Relaxed structures: YAs on InGaP2(110)

The contact is strained to fit the semiconductor's face, in one or more orientations, and the learned potential PET-MAD chose the terminations. DFT then relaxed each cell, with the semiconductor's middle held.

A periodic cell with two interfaces (As10Ga13In13P28Y14), relaxed in r2SCAN:
78
Lattice="4.002 5.7136 0 -4.002 5.7136 0 0.7208 1.4166 39.9157" pbc="T T T"
In -2.001 2.857 0
In 2.001 2.857 0
P 0 4.406 0
P 0 10.119 0
Ga 0 5.714 2.001
P -2.001 7.021 2.001
P 2.001 7.021 2.001
Ga 0 11.427 2.001
P 0 4.406 4.002
In -2.001 8.57 4.002
In 2.001 8.57 4.002
P 0 10.119 4.002
Ga 0 5.714 6.003
P -2.001 7.021 6.003
P 2.001 7.021 6.003
Ga 0 11.427 6.003
P 0.011 10.077 7.938
P 0.014 4.421 7.975
In -2.004 8.527 8.043
In 2.051 8.515 8.075
Ga 0.201 11.358 9.922
Ga 0.116 5.616 10.059
P -1.978 7.111 10.182
P 2.037 7.011 10.275
In 0.973 3.445 11.552
In 1.039 9.319 11.601
Y 2.843 6.214 13.237
P -1.022 3.268 13.302
P -1.036 9.116 13.28
Ga -1.006 6.279 13.439
P -3.024 6.201 15.126
Y 0.952 3.321 15.228
P 0.935 6.207 15.212
Y 0.953 9.069 15.232
Y -1.055 6.203 17.213
As -1.042 3.346 17.295
Y 2.957 6.205 17.272
As -1.039 9.064 17.293
As -3.05 6.204 19.347
As 0.948 6.202 19.341
Y 0.955 3.346 19.369
Y 0.958 9.06 19.367
As -1.038 3.346 21.444
Y -1.039 6.201 21.439
Y 2.951 6.203 21.443
As -1.027 9.059 21.45
Y 0.973 3.35 23.521
As -3.054 6.202 23.529
Y 0.972 9.057 23.54
As 0.909 6.199 23.573
As -0.946 3.329 25.53
Y 2.997 6.23 25.565
Y -1.099 6.164 25.703
As -1.018 9.025 25.672
Y 1.298 8.928 27.563
P 0.684 6.137 27.821
P 0.681 11.589 27.823
In 2.41 4.397 28.101
Ga 0.691 1.372 29.852
P -1.275 8.422 29.934
P 2.759 8.474 29.851
Ga 0.807 7.104 30.025
In -1.308 4.235 31.872
In 2.738 4.288 31.927
P 0.735 11.55 31.904
P 0.696 5.787 31.957
Ga 0.721 1.417 33.913
Ga 0.721 7.13 33.913
P -1.28 8.438 33.913
P 2.722 8.438 33.913
In -1.28 4.273 35.914
In 2.722 4.273 35.914
P 0.721 5.822 35.914
P 0.721 11.536 35.914
Ga 0.721 1.417 37.915
Ga 0.721 7.13 37.915
P -1.28 8.438 37.915
P 2.722 8.438 37.915

A periodic cell with two interfaces (As18Ga18In21P40Y22), relaxed in r2SCAN:
119
Lattice="0 5.7136 0 -12.0061 0 0 4.8911 2.7946 41.5261" pbc="T T T"
In -10.005 2.857 0
In -6.003 2.857 0
In -2.001 2.857 0
P -8.004 4.406 0
P -4.002 4.406 0
P 0 4.406 0
P -10.005 1.308 2.001
P -6.003 1.308 2.001
P -2.001 1.308 2.001
Ga -8.004 5.714 2.001
Ga -4.002 5.714 2.001
Ga 0 5.714 2.001
In -10.005 2.857 4.002
In -6.003 2.857 4.002
In -2.001 2.857 4.002
P -8.004 4.406 4.002
P -4.002 4.406 4.002
P 0 4.406 4.002
P -10.005 1.308 6.003
P -6.003 1.308 6.003
P -2.001 1.308 6.003
Ga -8.004 5.714 6.003
Ga -4.002 5.714 6.003
Ga 0 5.714 6.003
P -7.997 4.332 7.94
In -10.07 2.885 7.957
In -1.95 2.86 8.009
P -3.996 4.357 7.973
P -0.016 4.455 7.997
In -5.98 2.792 8.107
Ga -8.234 5.666 9.822
Ga -3.856 5.644 9.937
P -1.953 1.304 10.005
P -10.114 1.404 9.957
P -6.035 1.124 10.131
Ga 0.035 5.647 10.084
P -8.579 4.72 12.04
P -3.535 4.685 12.049
P -5.938 1.688 12.236
Y -8.662 1.948 12.187
In -2.128 2.539 12.22
In 0.462 4.029 12.234
In -6.012 4.331 12.474
As -2.887 1.965 14.881
Y 0.081 2.015 14.932
Y -8.959 4.811 14.934
Y -2.861 4.841 14.866
P 0.102 4.893 14.886
As -8.92 1.949 14.973
Y -5.876 1.873 15.024
As -5.912 4.73 15.106
As 0.107 1.965 17.814
As -8.906 4.801 17.826
As -2.88 4.813 17.829
Y 0.106 4.817 17.79
Y -8.904 1.944 17.864
As -5.878 1.913 17.897
Y -2.868 1.956 17.86
Y -5.878 4.773 17.929
As -8.89 1.943 20.733
Y -8.899 4.798 20.709
As 0.104 4.806 20.733
Y -5.875 1.939 20.812
Y 0.102 1.95 20.751
As -2.885 1.951 20.792
As -5.88 4.793 20.816
Y -2.882 4.807 20.771
Y -8.89 1.929 23.621
As -8.892 4.793 23.562
Y 0.096 4.791 23.644
As -5.866 1.947 23.737
As 0.093 1.933 23.669
Y -5.863 4.806 23.721
As -2.888 4.809 23.734
Y -2.881 1.948 23.759
Y 3.082 4.756 26.332
As 3.083 1.938 26.464
Y 0.133 1.913 26.618
Y -2.926 4.832 26.615
As 0.091 4.766 26.6
Y -5.974 1.985 26.712
P -2.878 2 26.682
As -5.927 4.817 26.719
In -8.491 5.856 29.145
In -2.308 7.155 29.346
Y 0.662 4.632 29.396
In -4.707 5.463 29.418
P -6.514 7.329 29.539
P 0.424 7.413 29.478
P 2.83 4.051 31.369
Ga -7.032 2.791 31.507
P -5.037 4.1 31.536
P -1.109 4.232 31.478
Ga -3.032 2.812 31.562
Ga 0.761 2.72 31.705
In 2.922 5.561 33.434
In -5.093 5.682 33.51
In -1.131 5.653 33.535
P -7.129 7.197 33.51
P 0.917 7.119 33.603
P -3.094 7.221 33.551
Ga -7.115 2.795 35.523
Ga -3.113 2.795 35.523
Ga 0.889 2.795 35.523
P -5.114 4.102 35.523
P -1.112 4.102 35.523
P 2.89 4.102 35.523
In -5.114 5.651 37.524
In -1.112 5.651 37.524
In 2.89 5.651 37.524
P -7.115 7.2 37.524
P -3.113 7.2 37.524
P 0.889 7.2 37.524
Ga -7.115 2.795 39.525
Ga -3.113 2.795 39.525
Ga 0.889 2.795 39.525
P -5.114 4.102 39.525
P -1.112 4.102 39.525
P 2.89 4.102 39.525
